Relaxed structures from a DFT study of C on Si's site near the interface of SiO2 on the polar faces of 4H-SiC

They can include metastable forms and reference structures, such as a clean host or a free molecule. Learned potentials proposed many of the starting structures, and made any amorphous part.

A periodic cell (C92H8O63Si119), relaxed in HSE06:
282
Lattice="11.0972 0 0 -0.4268 11.089 0 -0.8096 0.6209 25.9901" pbc="T T T"
C 4.055 4.635 0.522
C 3.165 7.625 0.649
C 4.935 1.632 0.67
C 0.966 5.301 0.741
C 6.151 6.864 0.722
C 8.269 9.034 0.72
C 10.847 0.117 0.79
C 7.961 1.047 0.757
C 1.884 2.382 0.78
C 10.011 3.053 0.812
C 7.029 3.891 0.799
C 9.181 6.07 0.82
C 0.18 8.292 0.825
C 5.304 9.817 0.803
C 2.316 10.56 0.785
Si 2.747 5.853 1.192
Si 3.626 2.897 1.251
Si 5.732 5.13 1.312
Si 7.032 10.326 1.297
Si 1.457 0.663 1.401
Si 6.597 2.177 1.376
Si 0.604 3.58 1.404
Si 8.734 4.322 1.408
Si 7.85 7.323 1.364
Si 4.875 8.086 1.355
Si 1.892 8.818 1.368
Si 9.978 9.502 1.396
Si 4.034 11.043 1.383
Si 9.629 1.369 1.523
Si -0.229 6.586 1.453
C 2.743 5.845 3.145
C 3.619 2.898 3.175
C 5.723 5.112 3.21
C 7.875 7.319 3.245
C 4.879 8.072 3.24
C 7.033 10.309 3.216
C 1.467 0.669 3.277
C 6.596 2.152 3.261
C 0.616 3.61 3.279
C 8.733 4.362 3.277
C -0.227 6.573 3.303
C 1.903 8.801 3.256
C 9.997 9.524 3.275
C 4.035 11.035 3.261
C 9.597 1.394 3.356
Si 2.339 4.125 3.833
Si 4.442 6.341 3.838
Si 6.172 0.428 3.88
Si 3.184 1.179 3.869
Si 0.209 1.897 3.934
Si 8.299 2.646 3.917
Si 5.307 3.387 3.856
Si 10.441 4.847 3.904
Si 7.434 5.597 3.865
Si 1.483 7.069 3.877
Si 9.578 7.805 3.9
Si 6.598 8.564 3.862
Si 3.606 9.305 3.883
Si 0.617 10.027 3.893
Si 8.724 10.754 3.915
C 2.341 4.124 5.74
C 4.443 6.342 5.738
C 6.175 0.415 5.77
C 3.185 1.171 5.767
C 0.201 1.899 5.803
C 8.301 2.658 5.806
C 5.311 3.38 5.752
C 10.439 4.851 5.776
C 7.436 5.598 5.751
C 1.465 7.066 5.783
C 9.581 7.812 5.775
C 6.606 8.548 5.773
C 3.608 9.298 5.775
C 0.622 10.03 5.783
C 8.724 10.763 5.791
Si 1.482 0.669 6.408
Si 9.578 1.408 6.395
Si 6.589 2.143 6.387
Si 3.611 2.892 6.391
Si 0.638 3.631 6.383
Si 8.732 4.402 6.409
Si 5.722 5.112 6.363
Si 2.748 5.843 6.392
Si -0.261 6.57 6.411
Si 7.893 7.3 6.403
Si 4.89 8.06 6.382
Si 1.901 8.792 6.399
Si 10.01 9.537 6.401
Si 7.021 10.271 6.408
Si 4.038 11.024 6.398
C 5.707 5.113 8.24
C 1.48 0.673 8.293
C 9.57 1.431 8.26
C 6.603 2.145 8.264
C 3.612 2.886 8.285
C 0.647 3.629 8.255
C 8.774 4.561 8.308
C 2.718 5.847 8.283
C -0.42 6.534 8.313
C 8.014 7.193 8.305
C 4.917 8.049 8.27
C 1.89 8.773 8.283
C 10.013 9.554 8.278
C 7.03 10.252 8.291
C 4.039 11.017 8.29
Si 7.006 3.904 8.838
C 9.159 6.121 8.828
Si 7.883 0.915 8.916
Si 4.889 1.66 8.941
Si 1.91 2.403 8.924
Si 10.04 3.163 8.853
Si 4.012 4.612 8.917
Si 0.993 5.349 8.915
Si 6.209 6.803 8.892
Si 3.193 7.557 8.916
Si 0.152 8.282 8.902
Si 8.328 9.006 8.905
Si 5.317 9.776 8.922
Si 2.324 10.515 8.916
Si -0.666 11.288 8.906
C 9.155 6.104 10.443
C 10.056 3.092 10.703
C 6.973 3.847 10.678
C 7.878 0.923 10.818
C 1.907 2.411 10.825
C 4.033 4.61 10.818
C 1.049 5.338 10.81
C 6.16 6.826 10.776
C 3.19 7.566 10.815
C 0.188 8.3 10.779
C 8.3 9.047 10.786
C 5.309 9.782 10.82
C 2.325 10.523 10.799
C -0.668 11.278 10.791
C 4.877 1.65 10.862
Si 8.732 4.37 11.024
Si -0.28 6.555 11.322
Si 7.894 7.285 11.316
Si 1.471 0.677 11.402
Si 9.588 1.429 11.442
Si 6.602 2.166 11.437
Si 5.767 5.092 11.38
Si 2.759 5.842 11.444
Si 1.892 8.798 11.408
Si 10.014 9.548 11.385
Si 7.022 10.279 11.426
Si 3.599 2.902 11.495
Si 0.601 3.622 11.451
Si 4.9 8.057 11.453
Si 4.021 10.997 11.473
C 8.745 4.378 12.755
C -0.302 6.534 13.231
C 7.911 7.266 13.221
C 10.016 9.566 13.248
C 1.474 0.681 13.257
C 5.815 5.085 13.255
C 2.779 5.859 13.345
C 1.875 8.797 13.28
C 7.02 10.283 13.311
C 9.58 1.461 13.413
C 6.622 2.185 13.363
C 0.561 3.63 13.399
C 4.918 8.055 13.389
C 4.019 10.982 13.394
C 3.582 2.924 13.454
Si 8.358 2.903 13.82
Si 10.191 4.804 13.803
Si 7.638 5.447 13.751
Si 9.594 7.816 13.803
Si 5.35 3.419 13.949
Si 4.551 6.3 13.908
Si 1.404 7.068 13.856
Si 6.67 8.522 13.919
Si 0.616 10.048 13.872
Si 8.727 10.78 13.913
Si 6.172 0.434 13.951
Si 3.16 1.149 13.953
Si 0.221 1.877 13.983
Si 2.243 4.198 14.032
Si 3.555 9.214 14.021
C 8.717 4.416 15.08
H 1.208 7.118 15.303
O 9.544 7.93 15.435
O 4.79 6.164 15.535
O 7.004 8.535 15.547
O 0.668 10.213 15.516
O 8.733 10.502 15.541
O 6.068 0.452 15.567
O 2.948 1.029 15.582
O 0.421 1.655 15.642
O 5.514 3.633 15.578
O 1.99 4.479 15.648
O 3.322 8.938 15.637
Si 8.493 8.985 16.092
Si 1.524 0.542 16.207
H 8.698 4.442 16.165
Si 5.183 4.918 16.503
Si 6.215 0.749 17.132
H 10.391 1.756 17.076
Si 2.395 5.138 17.08
O 2.429 6.753 17.058
Si 3.067 8.246 17.096
O 7.445 1.772 17.324
O 3.876 4.579 17.39
O 6.268 5.281 17.638
O 4.881 1.459 17.731
O 8.753 8.924 17.659
O 4.519 8.187 17.788
O 6.057 10.401 17.842
O 1.218 11.491 17.807
O 10.012 1.543 17.938
O 2.069 9.094 18.049
O 1.509 4.598 18.32
Si 8.605 2.154 18.38
O 8.713 3.776 18.499
Si 5.57 9.068 18.626
O 8.946 6.474 18.701
Si 8.386 7.982 18.913
Si 1.475 10.319 18.925
O 6.776 8.071 19.02
Si 4.548 2.218 19.127
Si 5.873 5.038 19.231
O 2.988 2.612 19.265
O 5.479 3.485 19.394
Si 8.69 5.068 19.476
Si 1.885 3.717 19.642
H 4.824 5.935 19.705
O 0.071 10.022 19.655
O 8.178 1.461 19.778
O 4.87 9.56 19.981
O 7.213 5.226 20.118
O 2.516 10.657 20.141
O 0.53 3.013 20.178
O 9.046 8.597 20.237
O 4.958 1.167 20.272
O 9.777 4.844 20.642
Si 4.062 10.768 20.658
Si 10.088 9.684 20.807
O 2.436 4.659 20.871
Si 8.675 1.161 21.279
Si -0.513 3.595 21.285
O 9.242 10.969 21.308
O 9.551 2.452 21.735
O 1.059 6.695 21.77
O -0.248 9.002 22.064
O 7.35 0.939 22.205
Si 1.658 5.241 22.175
O 4.52 10.688 22.211
O 0.416 4.213 22.481
Si 0.197 7.631 22.768
Si 5.624 11.531 23.063
O 9.977 6.785 23.228
O 2.536 5.486 23.514
O 5.221 1.567 23.844
O 8.83 4.462 24.139
O 1.146 7.924 24.053
O 9.751 2.034 24.346
O 4.125 3.7 24.257
O 5.071 5.998 24.334
O 3.93 8.188 24.296
O 6.671 8.25 24.315
O 6.164 10.653 24.295
O 2.629 1.585 24.398
O 2.377 10.12 24.362
O 8.709 10.381 24.369
O -0.002 11.256 24.366
Si 9.592 5.877 24.5
Si 3.677 5.174 24.625
Si 4.085 2.202 24.773
Si 5.312 7.518 24.847
Si 2.435 8.566 24.788
Si 7.31 9.68 24.856
Si 1.498 11.326 24.934
Si 9.629 11.633 24.918
Si 8.793 3.122 25.08
O -0.098 5.669 25.32
O 7.443 2.143 25.37
O 8.556 6.767 25.379
H 0.992 3.011 25.676
H 6.247 4.496 25.695
H -0.646 8.87 25.721
H 4.468 10.449 25.701

A periodic cell (C92H8O63Si119, charge -1, net moment 1 μB), relaxed in HSE06:
282
Lattice="11.0972 0 0 -0.4268 11.089 0 -0.8096 0.6209 25.9901" pbc="T T T"
C 4.051 4.617 0.528
C 4.927 1.613 0.665
C 0.963 5.281 0.748
C 6.149 6.843 0.727
C 3.162 7.605 0.655
C 8.266 9.011 0.72
C 10.845 0.093 0.785
C 7.958 1.027 0.751
C 1.879 2.363 0.783
C 10.008 3.033 0.811
C 7.025 3.871 0.799
C 9.178 6.048 0.826
C 0.177 8.267 0.829
C 5.3 9.796 0.802
C 2.31 10.539 0.784
Si 2.742 5.834 1.205
Si 3.619 2.878 1.258
Si 5.73 5.11 1.324
Si 7.028 10.304 1.3
Si 1.453 0.643 1.405
Si 6.59 2.155 1.372
Si 0.599 3.561 1.415
Si 8.729 4.3 1.417
Si 7.848 7.301 1.375
Si 4.873 8.066 1.364
Si 1.887 8.796 1.376
Si 9.976 9.479 1.4
Si 4.028 11.022 1.385
Si 9.627 1.345 1.519
Si -0.234 6.563 1.466
C 6.584 2.127 3.247
C 3.613 2.88 3.177
C 5.722 5.093 3.217
C 2.739 5.826 3.152
C 4.877 8.051 3.244
C 7.029 10.285 3.212
C 1.463 0.649 3.277
C 9.598 1.365 3.344
C 0.608 3.592 3.285
C 8.726 4.334 3.281
C -0.233 6.548 3.312
C 7.872 7.294 3.252
C 1.898 8.78 3.259
C 9.995 9.5 3.274
C 4.028 11.012 3.256
Si 2.332 4.106 3.844
Si 4.439 6.32 3.85
Si 6.165 0.404 3.878
Si 3.18 1.159 3.873
Si 0.203 1.877 3.939
Si 8.289 2.607 3.908
Si 5.304 3.366 3.861
Si 10.428 4.824 3.929
Si 7.436 5.571 3.89
Si 1.475 7.048 3.892
Si 9.575 7.783 3.91
Si 6.597 8.54 3.874
Si 3.603 9.283 3.889
Si 0.614 10.007 3.899
Si 8.721 10.729 3.915
C 2.333 4.109 5.744
C 4.439 6.323 5.744
C 6.163 0.385 5.758
C 3.182 1.156 5.767
C 0.194 1.881 5.804
C 8.285 2.599 5.763
C 5.307 3.361 5.751
C 10.419 4.831 5.799
C 7.444 5.571 5.774
C 1.455 7.051 5.795
C 9.582 7.797 5.78
C 6.608 8.524 5.781
C 3.606 9.276 5.776
C 0.622 10.016 5.784
C 8.721 10.732 5.783
Si 1.478 0.658 6.412
Si 9.567 1.375 6.393
Si 6.581 2.11 6.384
Si 3.607 2.88 6.394
Si 0.623 3.619 6.395
Si 5.727 5.095 6.375
Si 2.741 5.828 6.402
Si -0.277 6.556 6.437
Si 7.905 7.28 6.428
Si 4.893 8.039 6.391
Si 1.901 8.779 6.407
Si 10.011 9.521 6.409
Si 7.016 10.253 6.409
Si 4.032 11.003 6.399
Si 8.712 4.323 6.459
C 5.719 5.098 8.245
C 1.485 0.67 8.294
C 9.584 1.344 8.252
C 6.54 2.081 8.254
C 3.602 2.881 8.285
C 0.621 3.622 8.259
C 8.678 4.189 8.254
C 2.705 5.842 8.291
C -0.394 6.616 8.34
C 8.041 7.281 8.332
C 4.931 8.033 8.278
C 1.916 8.788 8.288
C 10.03 9.549 8.281
C 7.017 10.266 8.289
C 4.027 10.997 8.289
Si 9.995 3.085 8.817
Si 6.998 3.817 8.805
Si 7.87 0.912 8.9
Si 4.866 1.634 8.931
Si 1.896 2.409 8.919
Si 4.016 4.61 8.913
Si 0.959 5.352 8.923
Si 6.246 6.793 8.899
Si 3.2 7.554 8.918
Si 0.19 8.317 8.912
Si 8.328 9.059 8.911
Si 5.317 9.77 8.92
Si 2.33 10.517 8.916
Si -0.657 11.265 8.9
C 9.288 6.625 8.992
C 9.19 6.237 10.463
C 10.058 3.097 10.678
C 6.967 3.856 10.655
C 7.876 0.94 10.809
C 1.908 2.423 10.822
C 4.032 4.62 10.815
C 1.041 5.355 10.82
C 6.177 6.839 10.785
C 3.197 7.577 10.819
C 0.21 8.332 10.792
C 8.302 9.088 10.795
C 5.312 9.793 10.822
C 2.333 10.539 10.803
C -0.661 11.291 10.79
C 4.875 1.658 10.857
Si 8.745 4.428 10.897
Si 7.899 7.336 11.344
Si 1.474 0.692 11.397
Si 9.589 1.449 11.42
Si 6.605 2.187 11.415
Si 0.592 3.629 11.431
Si 5.774 5.097 11.361
Si 2.758 5.851 11.438
Si -0.259 6.599 11.355
Si 4.909 8.067 11.449
Si 1.907 8.818 11.413
Si 10.021 9.569 11.388
Si 7.023 10.307 11.426
Si 3.6 2.912 11.484
Si 4.026 11.012 11.47
C 8.756 4.428 12.668
C 5.819 5.103 13.242
C 7.912 7.302 13.243
C 1.479 0.7 13.258
C 6.627 2.207 13.344
C 2.785 5.877 13.345
C -0.285 6.566 13.256
C 1.886 8.818 13.288
C 10.02 9.589 13.257
C 7.022 10.307 13.316
C 9.583 1.485 13.396
C 0.563 3.648 13.387
C 4.924 8.073 13.393
C 4.026 11.002 13.397
C 3.586 2.941 13.45
Si 7.648 5.468 13.706
Si 8.367 2.941 13.751
Si 10.19 4.826 13.758
Si 9.6 7.841 13.816
Si 6.179 0.463 13.942
Si 3.164 1.169 13.95
Si 5.358 3.438 13.933
Si 4.559 6.315 13.898
Si 1.42 7.09 13.868
Si 6.671 8.549 13.93
Si 0.622 10.068 13.871
Si 8.729 10.809 13.908
Si 0.22 1.899 13.971
Si 2.245 4.215 14.02
Si 3.564 9.235 14.02
C 8.719 4.43 15.017
H 1.243 7.147 15.316
O 4.793 6.176 15.531
O 9.546 7.961 15.45
O 0.674 10.23 15.52
O 8.737 10.536 15.543
O 6.071 0.485 15.563
O 2.949 1.052 15.584
O 0.417 1.673 15.638
O 5.523 3.645 15.569
O 1.994 4.495 15.644
O 7.001 8.575 15.564
O 3.334 8.96 15.644
H 8.695 4.441 16.102
Si 8.495 9.021 16.094
Si 1.524 0.564 16.2
Si 5.189 4.928 16.49
Si 6.214 0.773 17.126
H 10.382 1.76 17.065
Si 2.405 5.15 17.072
O 2.444 6.765 17.072
Si 3.074 8.262 17.094
O 7.441 1.797 17.333
O 3.886 4.587 17.385
O 6.272 5.291 17.631
O 4.88 1.479 17.733
O 8.757 8.958 17.665
O 4.524 8.204 17.793
O 6.057 10.426 17.839
O 1.216 11.506 17.805
O 10.013 1.56 17.935
O 2.074 9.107 18.051
O 1.518 4.613 18.317
Si 8.607 2.171 18.381
O 8.718 3.793 18.505
Si 5.575 9.091 18.62
O 8.949 6.495 18.7
Si 8.391 8.005 18.909
Si 1.479 10.335 18.92
O 6.781 8.093 19.019
Si 4.548 2.236 19.128
Si 5.872 5.056 19.221
O 2.988 2.625 19.27
O 5.476 3.505 19.4
Si 8.69 5.089 19.474
Si 1.886 3.735 19.639
H 4.824 5.956 19.693
O 0.081 10.033 19.664
O 8.184 1.474 19.781
O 4.878 9.582 19.978
O 7.211 5.248 20.111
O 2.522 10.676 20.136
O 0.526 3.035 20.172
O 9.049 8.613 20.238
O 4.961 1.187 20.274
O 9.772 4.863 20.646
Si 4.066 10.787 20.655
Si -1.003 9.694 20.812
O 2.435 4.671 20.873
Si 8.679 1.171 21.281
Si -0.515 3.611 21.284
O 9.251 10.982 21.311
O 9.551 2.466 21.733
O 1.054 6.699 21.774
O -0.254 9.001 22.071
O 7.354 0.945 22.207
Si 1.659 5.249 22.181
O 4.521 10.699 22.207
O 0.416 4.22 22.48
Si 0.188 7.629 22.777
Si 5.628 11.531 23.069
O 9.972 6.777 23.235
O 2.535 5.491 23.517
O 5.223 1.565 23.85
O 8.839 4.442 24.135
O 1.138 7.916 24.06
O 4.096 3.684 24.249
O 9.753 2.012 24.343
O 5.068 5.977 24.338
O 3.924 8.163 24.3
O 6.661 8.234 24.314
O 6.166 10.639 24.287
O 2.625 1.558 24.39
O 2.378 10.099 24.365
O 8.705 10.36 24.365
O -0.005 11.231 24.36
Si 9.59 5.861 24.507
Si 3.67 5.16 24.635
Si 4.073 2.187 24.776
Si 2.432 8.547 24.799
Si 5.308 7.497 24.856
Si 7.305 9.661 24.859
Si 1.494 11.303 24.936
Si 9.628 11.61 24.919
Si 8.797 3.103 25.081
O -0.099 5.66 25.323
O 7.447 2.123 25.363
O 8.545 6.742 25.382
H 0.984 2.994 25.679
H 6.245 4.484 25.696
H -0.648 8.841 25.725
H 4.462 10.425 25.7

A periodic cell (C92H8O63Si119, charge -2), relaxed in HSE06:
282
Lattice="11.0972 0 0 -0.4268 11.089 0 -0.8096 0.6209 25.9901" pbc="T T T"
C 4.05 4.613 0.528
C 7.957 1.023 0.75
C 4.927 1.609 0.665
C 0.962 5.277 0.748
C 6.148 6.838 0.726
C 3.161 7.6 0.654
C 8.265 9.007 0.719
C 10.844 0.088 0.784
C 1.878 2.358 0.781
C 10.009 3.029 0.807
C 7.023 3.866 0.797
C 9.176 6.043 0.825
C 0.176 8.262 0.827
C 5.299 9.791 0.8
C 2.31 10.534 0.783
Si 2.741 5.829 1.211
Si 3.618 2.873 1.263
Si 5.73 5.105 1.328
Si 7.026 10.3 1.304
Si 1.452 0.638 1.409
Si 6.59 2.151 1.376
Si 0.599 3.556 1.418
Si 8.728 4.296 1.419
Si 7.847 7.296 1.38
Si 4.872 8.062 1.369
Si 1.886 8.791 1.379
Si 9.976 9.474 1.405
Si 4.028 11.016 1.389
Si 9.626 1.341 1.522
Si -0.235 6.558 1.469
C 6.583 2.121 3.247
C 3.612 2.874 3.176
C 5.72 5.087 3.216
C 2.738 5.822 3.151
C 4.876 8.046 3.243
C 7.027 10.28 3.209
C 1.462 0.644 3.275
C 9.597 1.361 3.342
C 0.608 3.587 3.283
C 8.725 4.327 3.277
C -0.235 6.542 3.311
C 7.87 7.289 3.251
C 1.898 8.774 3.256
C 9.994 9.494 3.273
C 4.027 11.007 3.257
Si 2.33 4.102 3.848
Si 6.166 0.398 3.885
Si 3.179 1.153 3.878
Si 0.202 1.871 3.943
Si 8.289 2.603 3.914
Si 5.304 3.361 3.866
Si 10.426 4.818 3.934
Si 7.436 5.564 3.895
Si 4.438 6.315 3.856
Si 1.474 7.045 3.899
Si 9.573 7.776 3.92
Si 6.596 8.536 3.881
Si 3.6 9.277 3.897
Si 0.615 10.001 3.903
Si 8.718 10.725 3.919
C 2.332 4.104 5.744
C 4.438 6.318 5.745
C 6.164 0.377 5.761
C 3.182 1.15 5.767
C 0.194 1.875 5.803
C 8.284 2.596 5.764
C 5.306 3.355 5.75
C 10.417 4.824 5.795
C 7.442 5.564 5.768
C 1.455 7.046 5.793
C 9.58 7.791 5.782
C 6.605 8.52 5.779
C 3.602 9.27 5.779
C 0.625 10.011 5.779
C 8.717 10.728 5.778
Si 1.477 0.65 6.416
Si 9.565 1.369 6.398
Si 6.581 2.103 6.389
Si 3.606 2.875 6.397
Si 0.62 3.614 6.4
Si 5.728 5.09 6.38
Si 2.738 5.826 6.407
Si 7.898 7.274 6.441
Si 4.892 8.036 6.399
Si 1.893 8.773 6.429
Si 10.011 9.522 6.409
Si 7.021 10.243 6.43
Si 4.033 10.996 6.406
Si 8.712 4.324 6.471
Si -0.276 6.548 6.452
C 5.713 5.09 8.245
C 1.49 0.668 8.295
C 9.584 1.344 8.253
C 6.538 2.075 8.256
C 3.602 2.877 8.285
C 0.623 3.613 8.26
C 8.673 4.177 8.26
C 2.705 5.838 8.292
C -0.368 6.6 8.324
C 8.006 7.279 8.313
C 4.923 8.029 8.28
C 1.895 8.785 8.302
C 10.039 9.578 8.253
C 7.035 10.252 8.304
C 4.026 10.991 8.292
Si 9.992 3.082 8.815
Si 6.997 3.812 8.802
Si 7.871 0.896 8.897
Si 4.866 1.627 8.927
Si 1.896 2.404 8.916
Si 4.014 4.609 8.909
Si 0.95 5.354 8.913
Si 6.252 6.791 8.889
Si 3.186 7.56 8.914
Si 0.102 8.285 8.928
Si 8.392 8.984 8.926
Si 5.332 9.766 8.916
Si 2.326 10.502 8.914
Si -0.656 11.264 8.89
C 9.355 6.9 9.08
C 9.197 6.27 10.468
C 10.058 3.099 10.675
C 6.966 3.858 10.652
C 7.877 0.942 10.809
C 1.909 2.422 10.821
C 4.03 4.621 10.813
C 1.037 5.358 10.819
C 6.181 6.839 10.784
C 3.197 7.577 10.821
C 0.214 8.336 10.806
C 8.3 9.092 10.808
C 5.313 9.793 10.824
C 2.334 10.54 10.805
C -0.66 11.291 10.787
C 4.876 1.658 10.855
Si 8.751 4.455 10.858
Si 1.473 0.691 11.393
Si 9.59 1.452 11.409
Si 6.608 2.191 11.405
Si 0.59 3.632 11.421
Si 5.776 5.1 11.352
Si 2.754 5.853 11.43
Si -0.263 6.609 11.364
Si 7.905 7.343 11.354
Si 4.911 8.066 11.441
Si 1.906 8.818 11.408
Si 10.02 9.566 11.387
Si 7.025 10.307 11.421
Si 3.601 2.913 11.477
Si 4.027 11.011 11.464
C 8.758 4.439 12.646
C 5.819 5.105 13.24
C 1.479 0.702 13.259
C 6.628 2.211 13.339
C 2.785 5.878 13.343
C -0.28 6.569 13.272
C 7.908 7.307 13.258
C 1.889 8.821 13.292
C 10.021 9.593 13.264
C 7.021 10.312 13.319
C 9.583 1.489 13.392
C 3.587 2.943 13.448
C 0.564 3.65 13.385
C 4.925 8.076 13.395
C 4.027 11.006 13.397
Si 8.369 2.948 13.73
Si 10.189 4.83 13.747
Si 7.65 5.471 13.695
Si 9.6 7.844 13.821
Si 6.181 0.468 13.935
Si 3.164 1.172 13.945
Si 5.36 3.44 13.924
Si 4.56 6.317 13.891
Si 1.424 7.094 13.87
Si 6.67 8.554 13.933
Si 0.623 10.069 13.87
Si 8.729 10.815 13.905
Si 0.219 1.902 13.964
Si 2.245 4.216 14.012
Si 3.566 9.239 14.015
C 8.718 4.426 15.001
H 1.264 7.154 15.32
O 4.788 6.177 15.53
O 9.545 7.97 15.459
O 0.678 10.231 15.523
O 8.736 10.549 15.546
O 6.07 0.493 15.561
O 2.951 1.058 15.584
O 0.414 1.674 15.639
O 5.522 3.643 15.566
O 2.001 4.496 15.644
O 6.996 8.589 15.575
O 3.342 8.968 15.647
H 8.694 4.432 16.088
Si 8.493 9.033 16.091
Si 1.525 0.568 16.192
Si 5.19 4.927 16.48
Si 6.212 0.781 17.119
H 10.379 1.752 17.05
Si 2.412 5.152 17.066
O 2.451 6.767 17.084
Si 3.077 8.265 17.088
O 7.436 1.805 17.338
O 3.891 4.589 17.389
O 6.274 5.29 17.626
O 4.878 1.487 17.732
O 8.757 8.972 17.667
O 4.525 8.209 17.798
O 6.053 10.437 17.843
O 1.217 11.51 17.803
O 10.014 1.568 17.927
O 2.077 9.108 18.053
O 1.522 4.617 18.314
Si 8.609 2.175 18.376
O 8.719 3.797 18.509
Si 5.576 9.098 18.617
O 8.949 6.502 18.701
Si 8.392 8.015 18.904
Si 1.482 10.339 18.914
O 6.782 8.102 19.02
Si 4.548 2.242 19.126
Si 5.87 5.061 19.212
O 2.987 2.627 19.275
O 5.473 3.511 19.406
Si 8.688 5.096 19.472
Si 1.886 3.74 19.636
H 4.825 5.964 19.686
O 0.086 10.037 19.666
O 8.191 1.476 19.778
O 4.881 9.586 19.979
O 7.208 5.255 20.107
O 2.524 10.682 20.132
O 0.523 3.043 20.168
O 9.05 8.617 20.237
O 4.963 1.192 20.273
O 9.768 4.87 20.648
Si 4.068 10.792 20.653
Si -1 9.696 20.812
O 2.435 4.674 20.872
Si 8.681 1.174 21.28
Si -0.517 3.617 21.281
O 9.255 10.985 21.31
O 9.553 2.47 21.73
O 1.052 6.699 21.773
O -0.254 8.998 22.07
O 7.354 0.948 22.203
Si 1.66 5.25 22.181
O 4.522 10.705 22.205
O 0.416 4.221 22.478
Si 0.186 7.627 22.78
Si 5.629 11.534 23.069
O 9.97 6.773 23.234
O 2.535 5.49 23.516
O 5.225 1.568 23.849
O 8.843 4.436 24.13
O 1.138 7.912 24.058
O 4.088 3.68 24.246
O 9.751 2.006 24.34
O 5.065 5.973 24.335
O 3.922 8.158 24.297
O 6.657 8.233 24.311
O 6.168 10.636 24.281
O 2.628 1.55 24.386
O 2.374 10.093 24.362
O 8.704 10.356 24.362
O -0.005 11.228 24.358
Si 9.589 5.857 24.509
Si 3.668 5.157 24.64
Si 4.072 2.185 24.78
Si 2.432 8.543 24.804
Si 5.306 7.493 24.859
Si 7.304 9.658 24.862
Si 1.493 11.298 24.939
Si 9.627 11.605 24.922
Si 8.798 3.098 25.083
O -0.099 5.661 25.32
O 7.447 2.119 25.36
O 8.54 6.734 25.378
H 0.985 2.99 25.678
H 6.244 4.477 25.694
H -0.65 8.836 25.723
H 4.459 10.419 25.698
